Relaxed structures from a DFT study of N at the asymmetric 52.2° grain boundary (3 -4 0)/(2 -11 10) (Σ75) in CsCl-type NiAl

They can include metastable forms and reference structures, such as a clean host or a free molecule. Learned potentials proposed many of the starting structures, and made any amorphous part.

A form of the boundary (Al155N8Ni155), relaxed in r2SCAN:
318
Lattice="8.5913 0 -0.0022 -2.8638 14.3188 -0.0041 0.4127 -5.2825 30.7497" pbc="T T T"
Al 0 0 0
Al 2.865 -0.001 0.02
Ni -1.426 12.32 0.248
Ni 1.429 12.325 0.2
Ni 4.303 12.328 0.195
Al 0.01 10.317 0.506
Al 2.879 10.32 0.519
Al 5.72 10.319 0.532
Ni -1.423 8.277 0.83
Ni 1.446 8.29 0.838
Ni 4.292 8.297 0.865
Al 0.016 6.289 1.124
Al 2.86 6.293 1.15
Al 5.722 6.297 1.153
Ni 7.192 4.306 1.429
Ni 1.433 4.273 1.504
Ni 4.242 4.298 1.457
Al -0.04 2.274 1.795
Al 2.874 2.275 1.807
Al 5.73 2.287 1.785
Ni 1.421 0.322 2.128
Ni 4.332 0.306 2.14
Ni 7.11 0.299 2.143
Al 2.851 12.595 2.205
Al -0.011 12.634 2.276
Al 5.739 12.621 2.255
Ni -1.393 10.56 2.498
Ni 1.412 10.599 2.489
Ni 4.297 10.568 2.511
Al 0.028 8.579 2.778
Al 2.859 8.582 2.814
Al 5.762 8.574 2.804
Ni -1.37 6.57 3.142
Ni 1.418 6.593 3.118
Ni 4.291 6.589 3.176
Al 5.702 4.584 3.311
Al 0.007 4.56 3.453
Al 2.825 4.583 3.5
Ni 1.4 2.562 3.81
Ni 4.333 2.594 3.834
Ni 7.097 2.588 3.858
Al -0.082 0.634 4.15
Al 2.909 0.637 4.161
Ni 4.249 12.839 4.166
Ni 1.451 12.879 4.24
Al 5.718 0.588 4.362
Al 5.783 10.919 4.427
Ni -1.442 13.045 4.36
Al 2.817 10.884 4.453
Al -0.01 10.953 4.504
Ni 1.433 8.9 4.733
Ni 4.321 8.925 4.709
Ni -1.322 8.966 4.693
Al 0.03 6.74 5.2
Al 2.992 6.786 5.19
Al 5.844 6.944 5.178
Ni 6.899 4.766 5.254
Ni 4.425 4.858 5.303
Al 2.794 2.926 5.772
Al -0.012 3.024 5.855
N 0.014 4.961 6.11
Ni 1.345 0.937 6.151
Ni 4.278 11.128 6.23
Ni 5.719 -1.041 6.338
Al 8.257 -1.029 6.255
N 1.558 7.263 6.343
Al 3.096 -0.936 6.361
Ni 7.091 1.191 6.449
Ni 4.382 1.262 6.42
N -1.288 7.8 6.358
Ni 1.434 11.113 6.361
Ni -1.508 11.501 6.354
N 4.459 7.85 6.481
Al 5.767 3.363 6.825
Al 2.884 8.949 6.795
Al 5.881 9.18 6.778
Al 1.433 5.391 7.242
Ni 3.512 4.32 7.449
Ni 7.264 5.639 7.469
Al 4.798 6.288 7.558
Al 0.208 7.878 7.633
Al -0.692 10.414 8.223
Al 3.085 11.625 8.224
Ni 5.533 11.044 8.295
Al 1.221 -1.307 8.417
Al 5.046 0.022 8.431
Al 0.221 1.38 8.412
Ni 1.512 9.797 8.364
Ni 7.378 -0.675 8.491
Ni 2.643 0.633 8.528
Ni 0.735 12.335 8.475
Ni 6.427 2.014 8.828
Al 4.036 2.591 8.901
Ni 1.658 3.391 9.013
Al -0.753 4 9.1
Ni 5.461 4.658 9.204
Ni 0.565 6.051 9.418
Al 3.024 5.411 9.457
Al 6.838 6.728 9.559
Al 2.157 8.008 9.75
Ni 4.498 7.317 9.818
Ni -0.232 8.689 9.928
Al 5.921 9.337 9.908
Ni 3.559 10.037 10.048
Ni -1.268 11.409 10.33
Ni 5.459 -1.557 10.401
Al 1.142 10.785 10.362
Al 4.955 12.082 10.357
Al 3.046 -0.884 10.515
Ni 0.657 -0.191 10.49
Al 6.896 0.427 10.651
Ni 4.52 1.057 10.705
Al 2.131 1.737 10.78
Ni -0.214 2.389 10.823
Al 5.958 3.045 11.03
Ni 3.567 3.728 11.134
Al 1.159 4.399 11.233
Ni -1.228 5.052 11.326
Al 4.998 5.707 11.488
Ni 2.594 6.416 11.601
Al 0.204 7.052 11.675
Ni 6.421 7.755 11.741
Al 4.027 8.435 11.887
Ni 1.639 9.049 11.979
Al -0.765 9.759 12.087
Ni 5.441 10.44 12.133
Al 3.058 11.107 12.244
Al 1.117 -1.832 12.433
Ni 0.623 11.824 12.404
Ni 7.319 -1.191 12.517
Al 4.956 -0.525 12.599
Ni 2.572 0.157 12.685
Al 0.194 0.806 12.748
Ni 6.407 1.451 12.885
Al 4.031 2.117 12.951
Ni 1.648 2.776 13.049
Al -0.734 3.441 13.133
Ni 5.478 4.099 13.252
Al 3.083 4.779 13.366
Ni 0.709 5.438 13.459
Al 6.899 6.114 13.557
Ni 4.519 6.789 13.673
Al 2.116 7.449 13.779
Ni -0.284 8.122 13.866
Al 5.931 8.803 13.948
Ni 3.533 9.468 14.043
Al 1.147 10.141 14.141
Ni -1.244 10.823 14.254
Al 4.964 11.481 14.321
Ni 5.426 -2.162 14.421
Al 3.045 -1.475 14.538
Ni 0.654 -0.82 14.613
Al 6.874 -0.157 14.702
Ni 4.492 0.514 14.807
Al 2.102 1.181 14.884
Ni -0.278 1.845 14.984
Al 5.93 2.517 15.08
Ni 3.541 3.178 15.164
Al 1.154 3.845 15.273
Ni 7.362 4.513 15.372
Al 4.986 5.191 15.471
Ni 2.6 5.858 15.579
Al 0.21 6.519 15.663
Ni 6.419 7.191 15.759
Al 4.038 7.855 15.86
Ni 1.649 8.523 15.936
Al -0.734 9.193 16.041
Ni 5.486 9.856 16.13
Al 3.095 10.511 16.206
Ni 0.714 11.198 16.323
Al 1.176 -2.445 16.423
Ni 7.384 -1.787 16.489
Al 4.994 -1.105 16.602
Ni 2.607 -0.432 16.7
Al 0.209 0.233 16.795
Ni 6.424 0.914 16.877
Al 4.024 1.587 16.965
Ni 1.622 2.247 17.071
Al -0.759 2.923 17.186
Ni 5.432 3.599 17.284
Al 3.057 4.257 17.377
Ni 0.662 4.937 17.491
Al 6.874 5.596 17.61
Ni 4.492 6.26 17.694
Al 2.109 6.919 17.792
Ni -0.267 7.585 17.858
Al 5.946 8.23 17.996
Ni 3.568 8.879 18.059
Al 1.184 9.562 18.145
Ni -1.178 10.227 18.226
Ni 5.517 -2.788 18.339
Al 5.023 10.868 18.31
Al 3.082 -2.071 18.5
Ni 0.699 -1.404 18.61
Al 6.905 -0.722 18.657
Ni 4.501 -0.012 18.764
Al 2.113 0.601 18.856
Ni -0.281 1.282 19.003
Al 5.936 1.984 19.068
Ni 3.546 2.621 19.143
Al 1.142 3.329 19.256
Ni 7.368 3.984 19.417
Al 4.981 4.637 19.511
Ni 2.573 5.308 19.609
Al 0.182 5.991 19.713
Ni 6.354 6.647 19.92
Al 4.009 7.299 19.964
Ni 1.62 7.98 20.038
Al -0.756 8.61 20.092
Al 3.094 9.92 20.229
Ni 5.483 9.228 20.253
Ni 0.681 10.593 20.342
Al 1.185 -3.046 20.387
Ni 7.409 -2.372 20.414
Al 4.998 -1.749 20.381
Ni 2.581 -1 20.696
Al 0.219 -0.301 20.836
Ni 6.372 0.347 20.815
Ni 1.642 1.719 20.926
Al 3.984 1.028 20.994
Al -0.697 2.309 21.185
Ni 5.575 2.985 21.325
Al 3.116 3.626 21.287
Ni 0.679 4.379 21.539
Al 6.893 5.036 21.644
Ni 4.482 5.645 21.731
Al 2.105 6.445 21.843
Ni -0.287 7.023 21.916
Ni 3.497 8.403 22.216
Ni 5.406 -3.299 22.269
Al 5.919 7.656 22.331
Al 1.094 9.014 22.312
Ni -1.238 9.711 22.252
Al 4.919 10.343 22.327
Ni 0.607 -2.007 22.448
Ni 4.628 -0.761 22.38
Al 3.055 -2.589 22.52
Al 6.833 -1.378 22.52
Al 5.932 1.159 23.11
Al 1.342 2.748 23.185
Ni -1.123 3.397 23.274
Ni 2.628 4.716 23.294
Al 4.708 3.645 23.501
Al 3.256 0.087 23.949
Al 0.373 5.673 23.918
Al 0.259 -0.144 23.965
N 1.682 1.186 24.262
Ni -0.951 7.846 24.294
Ni 1.758 7.775 24.324
Ni 7.648 -2.464 24.389
Ni 4.706 -2.077 24.383
N 7.428 1.237 24.385
N 4.582 1.774 24.401
Al 3.044 9.972 24.383
Ni 0.422 10.078 24.406
Ni 1.862 -2.092 24.513
Al -2.117 10.065 24.488
N 6.126 4.075 24.633
Ni 4.795 8.099 24.592
Al 6.152 6.012 24.888
Al 3.346 6.11 24.971
Ni 1.715 4.178 25.441
Al 6.11 2.296 25.543
Ni -0.759 4.271 25.489
Al 0.296 2.093 25.566
Al 3.148 2.251 25.553
Ni 1.819 0.111 26.034
Ni 4.707 0.136 26.011
Ni 7.462 0.07 26.05
Al 6.15 -1.917 26.24
Al 0.357 -1.883 26.316
Al 3.323 -1.847 26.291
Ni 7.583 -4.009 26.383
Al 0.422 8.448 26.381
Ni 4.689 -3.842 26.503
Ni 1.892 -3.803 26.577
Al 3.231 8.399 26.583
Al 6.222 8.402 26.593
Ni -0.957 6.448 26.885
Ni 1.808 6.442 26.91
Ni 4.74 6.474 26.934
Al 3.315 4.453 27.243
Al 6.133 4.476 27.29
Al 0.438 4.453 27.432
Ni 1.849 2.447 27.567
Ni 4.723 2.443 27.625
Ni 7.51 2.467 27.602
Al 0.378 0.462 27.939
Al 3.281 0.454 27.93
Al 6.112 0.457 27.966
Ni 1.843 -1.532 28.232
Ni 7.533 -1.524 28.245
Ni 4.728 -1.563 28.254
Al 0.401 -3.585 28.489
Al 3.289 -3.559 28.539
Al 6.151 -3.598 28.467
Ni -0.969 8.737 28.6
Ni 1.808 8.731 28.604
Ni 4.719 8.714 28.615
Al 3.266 6.761 28.936
Al 6.18 6.762 28.949
Al 0.41 6.75 28.958
Ni 4.707 4.763 29.239
Ni -1.051 4.731 29.314
Ni 1.898 4.738 29.286
Al 0.418 2.739 29.59
Al 3.28 2.743 29.593
Al 6.125 2.747 29.619
Ni 1.848 0.739 29.879
Ni 4.694 0.747 29.905
Ni 7.563 0.759 29.913
Al 0.42 -1.283 30.212
Al 3.261 -1.284 30.225
Al 6.13 -1.281 30.237
Ni 1.837 -3.292 30.548
Ni 4.711 -3.289 30.544
Ni 7.567 -3.284 30.496
Al 3.275 9.037 30.723

A form of the boundary (Al153N8Ni153), relaxed in r2SCAN:
314
Lattice="8.5913 0 -0.0074 -2.8638 14.3188 -0.0054 0.8829 -4.6457 30.4495" pbc="T T T"
Al 0 0 0
Al 2.864 0.003 0.021
Ni -1.426 12.299 0.127
Ni 1.417 12.3 0.081
Ni 4.304 12.312 0.11
Al -0.006 10.293 0.37
Al 2.882 10.298 0.381
Al 5.715 10.29 0.419
Ni -1.42 8.262 0.79
Ni 1.462 8.289 0.77
Ni 4.26 8.257 0.828
Al 0.032 6.301 1.143
Al 2.855 6.281 1.226
Al 5.718 6.285 1.222
Ni 4.274 4.305 1.639
Ni 7.233 4.319 1.624
Ni 1.388 4.306 1.674
Al -0.011 2.287 1.875
Al 2.852 2.305 1.882
Al 5.726 2.315 1.89
Ni 1.414 0.312 2.106
Ni 4.323 0.311 2.089
Ni 7.114 0.295 2.101
Al 2.847 12.569 2.098
Al -0.018 12.601 2.169
Al 5.725 12.59 2.153
Ni 1.412 10.581 2.342
Ni -1.396 10.537 2.373
Ni 4.279 10.526 2.401
Al 0.06 8.601 2.721
Al 5.738 8.541 2.761
Al 2.851 8.556 2.809
Ni -1.321 6.625 3.094
Ni 1.379 6.598 3.143
Ni 4.264 6.585 3.24
Al 5.857 4.654 3.544
Al 2.792 4.611 3.612
Al 0.001 4.594 3.779
Ni 7.139 2.533 3.866
Ni 1.407 2.562 3.931
Ni 4.281 2.644 3.924
Al -0.069 0.585 4.126
Al 2.874 0.623 4.088
Ni 4.217 12.81 4.077
Ni 1.451 12.863 4.095
Al 5.719 0.561 4.245
Ni -1.462 12.991 4.201
Al 2.78 10.825 4.327
Al 5.764 10.901 4.291
Al 0 10.863 4.392
Ni -1.34 8.854 4.583
Ni 4.356 8.973 4.659
Ni 1.412 8.799 4.758
Ni 4.403 4.942 5.23
Al -0.277 6.717 5.295
Al 3.195 6.999 5.522
Al -0.085 2.989 5.929
N -0.079 4.898 5.88
Al 5.611 2.915 5.986
Ni 4.199 1.005 6.138
Al 2.758 2.898 6.132
N 1.416 7.202 6.142
Ni 4.202 11.092 6.121
Al 0.178 13.234 6.144
Ni 1.345 0.823 6.152
Ni 1.453 11.194 6.227
Ni -1.515 11.495 6.165
Al 5.363 13.172 6.181
Ni 2.816 13.263 6.221
Ni 7.154 1.077 6.323
N 4.497 8.106 6.448
N -1.313 7.804 6.506
Al 6.095 9.31 6.543
Ni 6.808 4.625 6.929
Al 1.4 5.432 7.034
Al 5.63 6.657 6.963
Ni 3.79 4.749 7.314
Al 0.412 8.096 7.487
Al 3.885 9.235 7.798
Al -0.453 10.716 8.038
Ni 5.653 11.193 8.131
Al 3.275 11.93 8.148
Al 5.315 0.387 8.225
Ni 1.752 10.006 8.176
Al 1.377 -1.044 8.252
Ni 0.989 12.68 8.318
Ni 7.602 -0.383 8.376
Ni 2.85 0.921 8.364
Al 0.446 1.663 8.38
Ni 6.683 2.463 8.536
Al 4.28 2.942 8.701
Ni 1.905 3.735 8.789
Al -0.517 4.391 8.975
Ni 5.604 5.106 9.049
Al 3.244 5.781 9.281
Ni 0.85 6.35 9.37
Al 7.109 6.997 9.427
Ni 4.754 7.65 9.622
Al 2.327 8.297 9.711
Ni -0.017 8.977 9.772
Al 6.177 9.623 9.808
Ni 3.792 10.313 9.959
Ni -1.037 11.698 10.143
Al 1.379 11.09 10.163
Al 5.183 12.375 10.2
Ni 5.682 -1.205 10.265
Al 3.27 -0.574 10.353
Ni 0.888 0.104 10.361
Al 7.115 0.79 10.452
Ni 4.737 1.397 10.514
Al 2.354 2.055 10.601
Ni 0.005 2.727 10.688
Al 6.178 3.392 10.821
Ni 3.791 4.041 10.939
Al 1.399 4.701 11.098
Ni -0.989 5.369 11.216
Al 5.218 6.026 11.337
Ni 2.809 6.706 11.465
Al 0.428 7.375 11.572
Ni 6.653 8.058 11.626
Al 4.257 8.719 11.753
Ni 1.858 9.395 11.85
Al -0.537 10.076 11.938
Ni 5.662 10.745 11.996
Al 3.281 11.437 12.103
Ni 0.864 12.129 12.235
Al 1.348 -1.534 12.269
Ni 7.547 -0.861 12.34
Al 5.178 -0.197 12.436
Ni 2.792 0.464 12.522
Al 0.416 1.122 12.59
Ni 6.623 1.777 12.704
Al 4.254 2.44 12.776
Ni 1.876 3.083 12.88
Al -0.505 3.752 12.99
Ni 5.717 4.413 13.092
Al 3.311 5.082 13.216
Ni 0.93 5.75 13.334
Al 7.119 6.429 13.426
Ni 4.729 7.098 13.522
Al 2.338 7.769 13.642
Ni -0.062 8.446 13.737
Al 6.15 9.118 13.813
Ni 3.754 9.788 13.905
Al 1.372 10.46 14.006
Ni -1.018 11.139 14.106
Al 5.189 11.799 14.169
Ni 5.656 -1.846 14.271
Al 3.271 -1.162 14.374
Ni 0.876 -0.509 14.449
Al 7.099 0.16 14.531
Ni 4.716 0.831 14.639
Al 2.328 1.495 14.724
Ni -0.056 2.155 14.827
Al 6.156 2.831 14.914
Ni 3.77 3.493 15.011
Al 1.384 4.156 15.124
Ni 7.588 4.828 15.216
Al 5.226 5.517 15.312
Ni 2.841 6.18 15.426
Al 0.455 6.842 15.523
Ni 6.667 7.518 15.609
Al 4.283 8.178 15.713
Ni 1.894 8.842 15.798
Al -0.489 9.513 15.906
Ni 5.735 10.182 15.988
Al 3.34 10.835 16.063
Ni 0.954 11.519 16.166
Al 1.421 -2.126 16.268
Ni 7.629 -1.466 16.331
Al 5.239 -0.787 16.431
Ni 2.856 -0.115 16.532
Al 0.46 0.555 16.624
Ni 6.673 1.227 16.7
Al 4.272 1.904 16.795
Ni 1.882 2.575 16.914
Al -0.509 3.244 17.011
Ni 5.68 3.923 17.102
Al 3.299 4.592 17.221
Ni 0.893 5.26 17.345
Al 7.115 5.921 17.447
Ni 4.734 6.591 17.557
Al 2.357 7.233 17.661
Ni -0.013 7.896 17.733
Al 6.195 8.551 17.847
Ni 3.818 9.209 17.915
Al 1.432 9.87 18.001
Ni -0.936 10.534 18.097
Ni 5.747 -2.456 18.201
Al 5.263 11.207 18.168
Al 3.329 -1.764 18.333
Ni 0.949 -1.072 18.44
Al 7.147 -0.403 18.499
Ni 4.752 0.278 18.587
Al 2.353 0.954 18.684
Ni -0.043 1.615 18.81
Al 6.182 2.298 18.865
Ni 3.801 2.967 18.972
Al 1.392 3.647 19.1
Ni 7.599 4.304 19.221
Al 5.212 4.972 19.338
Ni 2.819 5.632 19.497
Al 0.432 6.281 19.615
Ni 6.605 6.946 19.748
Al 4.256 7.619 19.835
Ni 1.874 8.276 19.922
Al -0.505 8.883 19.985
Ni 5.722 9.569 20.076
Al 3.34 10.247 20.084
Al 1.428 -2.702 20.236
Ni 0.928 10.878 20.172
Ni 7.647 -2.025 20.294
Al 5.231 -1.417 20.274
Ni 2.818 -0.64 20.477
Al 0.433 0.05 20.629
Ni 6.627 0.697 20.665
Al 4.283 1.376 20.726
Ni 1.856 2.023 20.815
Al -0.498 2.676 21.009
Ni 5.761 3.323 21.067
Al 3.367 3.892 21.156
Ni 1.006 4.567 21.387
Al 7.127 5.282 21.462
Ni 4.705 5.938 21.647
Al 2.33 6.731 21.736
Ni -0.072 7.211 21.901
Ni 5.621 -3.007 22.119
Al 6.164 8.01 22.057
Ni 3.76 8.752 22.073
Ni -0.992 10.057 22.061
Al 1.295 9.286 22.212
Al 5.234 10.717 22.185
Al 3.335 -2.257 22.288
Ni 0.957 -1.52 22.305
Ni 4.858 -0.333 22.261
Al 7.063 -1.043 22.398
Al 2.726 0.438 22.639
Al 6.198 1.577 22.95
Ni 2.82 4.925 23.122
Al 5.21 4.241 23.402
Al 0.981 3.016 23.474
Ni -0.198 5.048 23.507
Al 0.516 0.363 23.894
N 7.923 1.869 23.931
N 2.114 1.567 23.989
Ni -0.543 8.596 24.114
Ni 3.794 -3.59 24.216
Ni 5.157 -1.521 24.209
Al 6.432 -3.561 24.292
Al 1.248 -3.499 24.256
Ni 8.126 -1.822 24.271
Ni 2.409 -1.419 24.316
N 5.195 2.472 24.295
Al 3.853 6.775 24.305
Ni 2.412 8.669 24.299
Ni 5.266 8.85 24.285
Al 6.695 6.684 24.508
Al 0.999 6.758 24.451
N 6.689 4.775 24.556
Al 3.415 2.674 24.915
Al 6.887 2.956 25.142
Ni 2.207 4.731 25.207
Ni 5.199 0.874 25.679
Ni 2.254 0.7 25.778
Ni 7.95 0.819 25.854
Al 6.611 -1.19 26.044
Al 0.846 -1.227 26.146
Al 3.83 -1.152 26.11
Ni 8.072 -3.318 26.236
Al 0.891 9.112 26.191
Ni 5.159 -3.189 26.342
Al 3.737 9.051 26.349
Al 6.68 9.088 26.311
Ni 2.394 -3.137 26.36
Ni 2.329 7.029 26.512
Ni 5.203 7.111 26.506
Ni -0.529 7.141 26.571
Al 6.609 5.079 26.657
Al 3.819 5.062 26.825
Al 0.753 5.019 26.893
Ni 2.346 3.088 27.196
Ni 7.932 3.049 27.343
Ni 5.232 3.075 27.294
Al 3.759 1.117 27.627
Al 0.872 1.133 27.676
Al 6.55 1.072 27.716
Ni 2.332 -0.853 28.036
Ni 5.198 -0.908 28.095
Ni 8.007 -0.864 28.063
Al 0.885 -2.917 28.284
Al 3.764 -2.896 28.339
Al 6.629 -2.928 28.268
Ni -0.504 9.378 28.336
Ni 2.288 9.363 28.348
Ni 5.196 9.361 28.33
Al 0.885 7.358 28.546
Al 3.759 7.368 28.555
Al 6.622 7.386 28.562
Ni -0.622 5.354 28.813
Ni 2.336 5.368 28.798
Ni 5.223 5.367 28.762
Al 0.892 3.388 29.215
Al 3.755 3.392 29.21
Al 6.579 3.372 29.294
Ni 2.35 1.416 29.609
Ni 8.031 1.411 29.647
Ni 5.148 1.384 29.666
Al 0.895 -0.617 30.018
Al 3.728 -0.625 30.056
Al 6.617 -0.62 30.067
Ni 2.307 -2.639 30.327
Ni 8.036 -2.626 30.309
Ni 5.194 -2.627 30.356
Al 3.747 9.67 30.416
